Relaxed point defects in HgZn3Te4 (I-42m)

Each is one defect in a periodic cell, named by the atoms that it adds and removes. Nearby atoms may have rearranged, and its site needn't be the most stable one. Unless it was free, the lattice is the bulk crystal's, which may come from another functional.

One interstitial H atom (HHg6Te24Zn18, charge +1), loosely relaxed in r2SCAN+rVV10:
49
Lattice="3.0979 -9.2937 -6.1666 3.0979 9.2937 -6.1666 9.2937 -3.0979 6.1666" pbc="T T T"
Zn 6.232 -3.119 -9.213
Zn 9.389 -0.054 -9.095
Zn 6.129 3.185 -9.1
Te 4.713 -4.707 -7.746
Te 7.666 -1.478 -7.734
Te 4.723 1.457 -7.731
Zn 6.258 -6.149 -6.226
Hg 3.102 -3.069 -6.12
Hg 9.306 -3.108 -6.136
Zn 6.211 -0.001 -6.13
Zn 12.383 -0.016 -6.086
Hg 3.094 3.108 -6.143
Hg 9.29 3.098 -6.083
Zn 6.187 6.189 -6.088
H 3.846 -8.592 -5.118
Te 13.825 -4.765 -4.481
Te 7.656 -4.721 -4.517
Te 4.734 -1.461 -4.531
Te 10.898 -1.471 -4.515
Te 7.661 1.464 -4.518
Te 4.719 4.712 -4.524
Te 4.885 -7.504 -4.334
Zn 3.108 0.034 -3.103
Zn 6.2 3.093 -3.06
Zn 12.389 3.072 -3.075
Zn 9.263 6.189 -3.09
Zn 9.296 -6.185 -3.049
Zn 6.19 -3.082 -3.05
Zn 12.371 -3.068 -3.046
Zn 9.281 0.008 -3.04
Te 10.72 -10.706 -1.634
Te 10.77 -4.565 -1.58
Te 1.688 -1.666 -1.628
Te 7.821 -1.629 -1.581
Te 4.583 1.609 -1.593
Te 10.764 1.633 -1.577
Te 7.821 4.566 -1.585
Te 7.858 -7.797 -1.522
Te 4.588 -4.537 -1.532
Hg 11.983 5.793 -0.407
Zn 9.291 -3.098 0.016
Hg 6.212 -0.01 0.031
Zn 9.261 3.071 0.029
Te 10.779 -7.827 1.632
Te 7.837 -4.555 1.646
Te 4.556 -1.608 1.636
Te 10.761 -1.623 1.617
Te 7.803 1.624 1.645
Zn 9.33 0.017 3.077

One interstitial H atom (HHg6Te24Zn18, charge -1), loosely relaxed in r2SCAN+rVV10:
49
Lattice="3.0979 -9.2937 -6.1666 3.0979 9.2937 -6.1666 9.2937 -3.0979 6.1666" pbc="T T T"
Hg 6.269 -0.034 -12.15
Zn 9.251 0.022 -9.166
Zn 6.18 3.121 -9.21
Zn 6.141 -3.157 -9.141
Te 4.6 -4.851 -7.907
Te 7.647 -1.494 -7.725
Te 4.718 1.477 -7.748
Zn 6.124 -6.089 -6.214
Hg 3.194 -3.176 -6.236
Hg 9.387 -3.184 -6.223
Zn 6.19 -0.004 -6.135
Hg 3.122 3.148 -6.121
Hg 9.26 3.082 -6.122
Zn 6.191 6.213 -6.148
Zn 12.349 0.059 -6.039
Te 7.657 -4.698 -4.573
Te 4.766 -7.594 -4.494
Te 13.85 -4.764 -4.517
Te 4.716 -1.496 -4.545
Te 10.875 -1.473 -4.504
Te 7.643 1.464 -4.506
Te 4.729 4.767 -4.525
Zn 9.263 -6.177 -3.084
Zn 6.231 -3.081 -3.059
Zn 12.395 -3.102 -3.076
Zn 3.105 -0.022 -3.075
Zn 9.256 -0.026 -3.019
Zn 12.386 3.083 -3.001
Zn 6.248 3.177 -3.03
Te 7.942 4.69 -1.751
Te 4.499 1.725 -1.681
Te 7.829 -7.812 -1.566
Te 10.786 -4.601 -1.618
Te 4.577 -4.549 -1.577
Te 1.613 -1.597 -1.566
Te 10.739 1.619 -1.561
Te 7.786 -1.615 -1.522
Te 10.773 -10.761 -1.335
Zn 9.227 3.183 -0.059
Zn 9.335 -3.157 -0.007
Hg 6.069 0.141 -0.047
Te 7.877 -4.639 1.604
Te 10.827 -1.687 1.571
Te 4.488 -1.524 1.6
Te 7.766 1.703 1.561
Te 10.778 -7.766 1.665
H 7.675 -1.509 1.703
Zn 6.683 -2.537 2.641
Zn 8.704 -0.526 2.599

One interstitial H atom (HHg6Te24Zn18, atomic moments summing to 0.6 μB), relaxed in r2SCAN+rVV10:
49
Lattice="3.0979 -9.2937 -6.1666 3.0979 9.2937 -6.1666 9.2937 -3.0979 6.1666" pbc="T T T"
Zn 6.174 -3.128 -9.231
Zn 9.373 -0.032 -9.1
Zn 6.166 3.185 -9.09
Te 7.648 -1.487 -7.759
Te 4.719 1.45 -7.753
Te 4.701 -4.743 -7.74
Zn 6.252 -6.138 -6.168
Hg 3.108 -3.085 -6.12
Hg 9.324 -3.07 -6.143
Zn 6.204 -0.005 -6.145
Zn 12.432 -0.035 -6.121
Hg 9.286 3.095 -6.136
Zn 6.126 6.222 -6.115
H 3.924 -8.488 -5.186
Te 13.785 -4.807 -4.506
Te 7.709 -4.678 -4.527
Te 4.737 -1.463 -4.533
Te 10.936 -1.464 -4.524
Te 7.661 1.462 -4.533
Te 4.699 4.703 -4.53
Te 5.037 -7.348 -4.178
Zn 9.296 -6.193 -3.052
Zn 6.19 -3.095 -3.054
Zn 12.381 -3.119 -3.068
Zn 3.086 -0.019 -3.068
Zn 9.285 -0.013 -3.067
Zn 12.371 3.038 -3.12
Zn 6.182 3.077 -3.063
Zn 9.232 6.18 -3.107
Te 10.684 -10.758 -1.669
Te 1.624 -1.706 -1.671
Te 10.765 -4.571 -1.568
Te 7.814 -1.626 -1.581
Te 4.552 1.608 -1.583
Te 10.752 1.611 -1.595
Te 7.804 4.554 -1.596
Te 7.883 -7.812 -1.507
Te 4.574 -4.498 -1.501
Hg 12.21 6.025 -0.157
Zn 9.28 -3.103 0.021
Hg 6.181 -0.018 0.041
Hg 12.377 -0.017 0.019
Zn 9.252 3.058 0.01
Te 10.799 -7.861 1.627
Te 7.81 -4.568 1.63
Te 4.507 -1.612 1.629
Te 10.756 -1.642 1.631
Te 7.793 1.607 1.636
Zn 9.286 -0.02 3.096
